Relaxed structures: amorphous Co50Fe36B14

A learned potential made each cell by melting and quenching, and DFT then relaxed it at 0 K.

A cell of the glass, with its volume free (14 B, 50 Co and 36 Fe atoms), relaxed in r2SCAN:
100
Lattice="10.1632 0 0 0 10.1632 0 0 0 10.1632" pbc="T T T"
Fe 5.007 1.458 0.17
Co 3.938 7.403 0.45
Co 0.97 9.789 0.508
Co 3.384 9.823 0.596
Fe 5.823 9.381 0.694
Fe 8.896 0.145 0.798
Co 8.589 2.921 0.945
Co 4.735 4.813 1.143
Co 9.879 5.107 1.14
B 1.576 6.418 1.077
Co 10.069 7.599 1.163
Fe 0.571 2.063 1.429
Fe 7.816 8.238 1.391
Fe 7.534 5.084 1.519
Co 6.974 1.254 1.656
Co 2.027 4.267 1.652
Co 5.872 6.863 1.655
Fe 3.342 2.359 1.896
B 2.073 0.564 1.982
Co 2.032 8.283 2.064
Co 5.623 2.978 2.423
Co 4.737 0.6 2.539
Co 3.275 6.237 2.545
Co 4.342 8.519 2.538
B 8.14 9.827 2.687
Fe 0.287 9.792 2.796
Co 10.125 3.701 3.105
Fe 0.83 6.231 3.101
B 7.292 6.859 3.088
Fe 9.08 1.501 3.203
Fe 7.726 3.338 3.37
Co 8.955 7.96 3.504
Co 6.536 8.762 3.525
Fe 3.924 4.259 3.636
Co 8.711 5.528 3.593
Fe 1.678 2.058 3.661
B 1.85 4.416 3.682
Co 6.196 5.21 3.705
Co 2.572 9.995 3.849
Co 6.516 1.061 3.98
B 2.969 7.873 3.983
Co 4.103 1.968 4.374
Co 4.818 7.044 4.364
B 8.334 9.982 4.391
Co 1.085 8.227 4.553
B 0.574 4.68 4.833
Co 4.714 9.692 4.766
Co 0.08 0.413 5.083
Fe 5.949 3.316 5.08
Fe 2.472 6.034 5.201
Fe 7.307 6.822 5.338
Co 9.994 6.468 5.362
Co 8.047 1.78 5.545
Co 0.231 2.673 5.573
Fe 2.51 3.589 5.61
Co 8.987 8.548 5.737
Fe 8.345 4.453 5.764
Co 6.931 9.643 5.882
Co 3.067 8.468 6.025
Fe 2.549 0.908 6.067
Fe 4.869 5.322 6.079
Co 5.488 1.33 6.32
Fe 5.415 7.941 6.6
Co 0.729 9.132 6.763
B 4.398 9.865 6.815
Fe 0.44 4.638 7.02
B 0.441 1.063 7.059
Fe 4.262 3.156 7.174
B 7.238 1.395 7.354
Co 6.778 3.409 7.418
Fe 1.476 7.079 7.356
Co 8.786 0.13 7.461
Fe 9.154 6.551 7.45
Fe 9.142 2.631 7.599
Fe 6.816 5.802 7.67
Co 7.602 8.173 7.686
Co 1.765 2.458 7.772
Co 2.58 4.769 7.765
Fe 3.791 6.731 7.892
Fe 6.118 9.962 8.247
Co 3.865 1.098 8.267
B 5.759 1.946 8.38
Fe 1.764 10.1 8.464
Fe 3.958 8.906 8.636
Co 4.95 4.964 8.757
Fe 8.59 4.437 9.064
Co 9.722 8.617 9.064
Co 10.093 1.341 9.24
Co 0.445 6.051 9.309
Fe 5.952 7.548 9.287
Fe 7.538 1.353 9.431
Co 0.752 3.678 9.533
B 7.667 9.131 9.535
Co 3.58 3.308 9.62
Co 1.918 7.881 9.625
Fe 8.227 6.749 9.772
Co 2.793 5.515 9.942
B 6.456 5.579 9.946
Co 2.25 1.583 10.104
Fe 6.33 3.425 10.05

A cell of the glass, with its volume free (14 B, 50 Co and 36 Fe atoms), relaxed in r2SCAN:
100
Lattice="10.1708 0 0 0 10.1708 0 0 0 10.1708" pbc="T T T"
Co 5.263 2.203 0.066
Co 2.799 2.342 0.103
Co 0.853 5.45 0.324
Co 8.844 4.271 0.537
Co 4.216 4.789 0.484
Fe 9.011 6.676 0.534
B 2.28 4.163 0.714
Co 2.711 6.766 0.685
Fe 6.977 0.283 0.922
Fe 3.787 0.377 0.912
Fe 6.375 4.21 0.914
B 3.947 8.334 0.979
Co 0.827 0.765 1.224
Co 7.22 7.949 1.311
Co 8.973 1.809 1.373
Fe 5.176 6.73 1.396
Co 9.173 9.306 1.478
B 6.887 2.3 1.627
Co 0.693 7.423 1.89
Fe 0.886 3.26 1.962
Co 2.373 9.07 2.075
Fe 3.681 3.226 2.189
Fe 5.391 9.165 2.242
Fe 7.486 5.821 2.301
Co 5.238 1.34 2.486
Fe 2.384 5.379 2.596
Co 10.034 5.379 2.603
Fe 8.331 3.595 2.75
B 7.545 9.248 2.776
Co 2.304 1.335 2.897
B 3.833 10.159 3.236
Fe 7.624 1.132 3.312
Fe 4.959 5.377 3.279
Fe 3.892 7.692 3.346
Co 6.071 3.346 3.373
Fe 9 7.608 3.392
Fe 0.297 9.917 3.423
Co 6.433 7.592 3.644
Co 10.039 2.112 3.718
Fe 1.501 7.63 3.947
B 3.763 3.941 4.164
B 8.704 5.403 4.162
Co 1.745 3.625 4.337
B 9.823 4.056 4.338
Co 4.025 1.936 4.401
Co 6.874 5.538 4.724
Co 7.546 9.346 4.793
Co 2.675 9.524 4.763
Co 5.12 9.581 4.83
Co 3.028 5.721 4.856
Co 7.924 3.162 5.019
Fe 0.345 6.016 5.014
Co 8.976 0.936 5.347
Fe 1.555 1.32 5.348
Co 6.28 1.487 5.396
Fe 5.071 7.097 5.476
Co 0.006 8.925 5.506
Co 5.323 4.037 5.572
Fe 8.294 7.282 5.816
Fe 0.017 3.068 6.246
Co 2.025 7.469 6.239
Fe 3.292 3.341 6.341
Co 8.788 4.973 6.322
Co 3.869 0.907 6.408
B 6.915 3.736 6.748
B 5.743 0.075 6.829
Fe 1.503 4.934 6.757
Co 3.81 5.845 7.019
Fe 6.437 5.857 7.056
B 0.076 6.482 7.131
Fe 8.099 9.64 7.107
Fe 4.106 8.67 7.226
Co 2.039 9.749 7.158
Fe 0.047 0.849 7.331
Co 7.979 1.984 7.283
Co 5.602 2.246 7.594
Co 6.344 8.158 7.565
Co 1.993 2.172 7.814
Fe 0.031 8.565 7.811
Co 8.425 6.709 8.117
Fe 5.167 4.347 8.442
Co 10.068 4.736 8.438
B 9.282 2.813 8.456
Co 7.699 4.303 8.508
Fe 2 6.829 8.453
B 3.836 2.718 8.56
Co 6.544 0.369 8.711
Co 4.065 0.652 8.68
Co 2.63 4.453 8.834
B 0.026 6.757 8.981
Fe 4.429 6.756 9.059
Fe 1.599 0.428 9.319
Fe 9.168 0.596 9.439
Co 8.002 8.693 9.414
Co 2.97 8.757 9.441
Co 7.513 2.342 9.703
Fe 6.73 6.325 9.709
Co 0.533 2.835 9.814
Co 5.482 8.782 9.843
Fe 0.606 8.504 10.106

A cell of the glass, with its volume free (14 B, 50 Co and 36 Fe atoms), relaxed in r2SCAN:
100
Lattice="10.1719 0 0 0 10.1719 0 0 0 10.1719" pbc="T T T"
Co 0.824 5.532 0.144
Fe 3.464 3.168 0.203
B 8.912 5.094 0.295
B 1.284 3.368 0.367
Co 7.667 3.411 0.384
Co 8.557 7.137 0.35
Fe 9.996 1.561 0.534
Co 5.22 9.396 0.47
Co 0.677 7.994 0.706
Co 8.996 9.617 0.994
Co 2.191 1.387 1.112
Co 6.942 5.558 1.326
Fe 7 0.834 1.443
Co 9.825 3.708 1.485
Fe 2.917 9.238 1.524
Fe 4.464 1.139 1.593
Co 2.422 6.77 1.84
Co 6.971 8.228 1.751
Fe 4.383 4.856 1.899
Fe 4.708 7.247 1.922
B 7.97 2.559 2.08
Co 5.945 3.126 2.147
Co 1.897 4.567 2.089
Fe 9.849 6.063 2.115
Fe 0.747 10.025 2.379
B 1.037 7.872 2.738
B 7.884 6.587 2.833
Fe 1.131 2.408 2.886
Co 3.479 2.859 2.907
Co 9.193 8.149 2.944
Co 5.131 9.327 3.023
Co 9.211 1.505 3.075
Fe 8.209 4.326 3.09
Co 2.848 0.536 3.423
B 0.189 4.455 3.398
Co 7.492 9.979 3.468
Fe 6.099 5.656 3.564
Fe 2.951 8.165 3.786
Fe 5.064 1.263 4.04
Co 3.512 5.763 3.994
B 4.834 7.336 4.01
B 9.492 9.919 3.965
Co 1.122 6.275 4.091
Fe 7.195 2.338 4.196
Fe 6.817 7.836 4.217
Co 4.825 3.862 4.476
Fe 1.92 3.984 4.577
Co 0.764 8.704 4.589
Fe 8.964 5.957 4.662
Co 9.581 3.309 4.996
Fe 0.91 1.214 5.052
Co 3.154 2.138 5.396
Co 7.065 4.405 5.368
Co 8.636 8.664 5.394
Fe 8.82 0.911 5.522
Co 2.582 9.783 5.529
Co 4.711 8.619 5.568
Co 6.52 0.176 5.67
Fe 5.357 6.345 5.886
Co 2.545 7.115 5.982
Co 5.542 2.481 6.146
B 6.697 8.36 6.191
Fe 3.491 4.49 6.438
Fe 0.023 7.27 6.431
Fe 0.906 5.142 6.481
Fe 4.35 0.503 6.707
Co 1.365 2.876 6.806
Co 7.728 6.693 6.755
Co 8.854 4.49 6.901
Co 7.737 2.389 6.959
Fe 0.643 9.506 6.966
B 2.28 0.939 7.263
Co 5.843 4.434 7.435
Fe 7.982 9.697 7.451
Co 2.994 8.898 7.637
Co 9.925 1.342 7.688
Co 3.783 2.543 7.889
Fe 4.024 6.464 7.944
B 6.128 6.463 7.964
Fe 5.487 8.709 7.961
Co 6.076 0.985 8.113
Co 9.652 6.097 8.479
Co 1.578 7.182 8.459
Fe 1.942 4.443 8.554
B 3.997 4.453 8.562
B 7.545 7.427 8.649
B 7.014 3.214 8.703
Fe 9.55 8.498 8.801
Co 1.628 2.013 9.015
Fe 9.643 3.532 8.992
Co 7.514 5.318 8.992
Fe 3.674 0.509 9.308
Co 8.094 1.288 9.276
Fe 1.328 9.811 9.529
Co 7.275 9.203 9.662
Fe 3.42 8.032 9.792
Co 5.48 4.44 9.913
Co 5.64 2.072 9.988
Fe 5.82 7.036 9.965
Co 3.289 5.696 10.113

A cell of the glass, with its volume free (14 B, 50 Co and 36 Fe atoms), relaxed in r2SCAN:
100
Lattice="10.1747 0 0 0 10.1747 0 0 0 10.1747" pbc="T T T"
Co 7.583 5.158 0.012
Co 0.356 8.373 0.202
Co 0.267 2.046 0.483
Fe 2.208 0.043 0.644
B 4.295 1.014 0.591
Fe 2.632 2.54 0.616
B 2.523 8.178 0.603
Fe 8.089 2.836 0.675
Co 9.998 4.492 0.72
Co 5.212 2.942 0.84
Co 5.19 5.4 0.945
Co 8.475 0.436 1.04
B 1.949 4.864 1.027
Fe 9.045 6.717 0.981
B 0.258 0.064 1.385
B 6.701 4.125 1.547
Co 7.808 8.468 1.654
Co 5.905 9.942 1.71
Co 2.986 6.585 1.821
Co 5.213 7.767 1.751
Co 3.521 4.199 2.116
Co 0.637 6.049 2.339
Fe 6.917 6.197 2.254
Co 1.267 8.411 2.351
Co 4.27 1.586 2.491
Fe 3.519 9.284 2.517
Fe 6.78 2.08 2.645
Fe 8.52 4.318 2.637
Co 1.601 0.93 2.72
Fe 0.904 3.439 2.653
Fe 9.248 1.726 2.801
B 7.577 0.034 2.909
Co 9.513 9.52 3.184
Fe 5.638 4.165 3.341
Fe 8.931 7.06 3.521
Co 4.643 6.386 3.641
B 2.65 7.423 3.639
Co 6.773 8.204 3.739
Co 2.264 5.289 3.816
Co 2.937 2.785 3.859
Co 5.721 0.224 3.98
B 9.61 2.926 4.437
Co 9.881 4.94 4.4
Co 3.369 0.631 4.513
Co 1.74 9.223 4.545
Co 7.285 5.621 4.583
Co 0.815 7.1 4.696
Fe 7.922 0.85 4.832
Fe 0.463 1.091 4.811
Co 7.684 3.276 4.756
Fe 4.492 8.559 4.812
Fe 5.219 2.372 4.91
Co 1.272 3.282 5.283
Fe 3.921 4.566 5.274
B 7.625 7.423 5.4
Fe 9.38 8.787 5.46
B 6.072 4.215 5.596
B 1.332 5.345 5.618
Fe 2.947 6.988 5.753
Co 6.661 9.057 5.969
Fe 5.598 6.371 6.077
Co 9.151 6.424 6.192
Fe 5.164 0.565 6.425
B 1.303 8.316 6.422
Fe 2.999 1.943 6.45
Co 9.179 2.147 6.505
Co 3.017 9.55 6.515
Co 0.78 0.079 6.916
Fe 10.011 4.359 6.881
Co 6.821 2.295 6.986
Fe 2.366 4.278 7.091
Fe 7.498 4.738 7.12
Fe 8.425 10.137 7.19
Fe 4.844 3.736 7.352
Fe 1.154 6.401 7.415
Fe 7.513 7.55 7.575
Co 4.847 8.126 7.629
Fe 3.589 6.066 7.819
Co 0.869 2.295 7.901
Co 9.951 8.256 7.87
B 4.158 9.976 8.107
Co 6.332 9.825 8.361
B 2.898 2.81 8.462
Co 5.81 5.746 8.53
Fe 2.289 8.479 8.508
Co 2.467 0.752 8.65
Co 4.609 1.721 8.776
Co 9.021 3.615 8.811
Fe 9.326 6.052 8.78
Co 8.326 1.448 8.901
Co 6.458 3.408 9.084
Fe 1.26 4.249 9.133
Co 0.126 0.212 9.216
Fe 8.325 8.993 9.487
Co 3.648 4.395 9.567
Co 1.604 6.443 9.899
Fe 4.058 7.026 9.879
Fe 6.51 7.501 9.957
Co 4.337 9.357 9.991
Co 6.411 1.09 10.13
